Relaxed crystal structures

TiSi2O6 (P42/mnm), relaxed in r2SCAN:
{"group": "P4_2/mnm", "cell": {"a": 4.33, "c": 8.296}, "sites": [["Ti", "2a", 0, 0, 0], ["Si", "4e", 0, 0, 0.3333], ["O", "4f", 0.3188, 0.3188, 0], ["O", "8j", 0.2986, 0.2986, 0.3218]]}
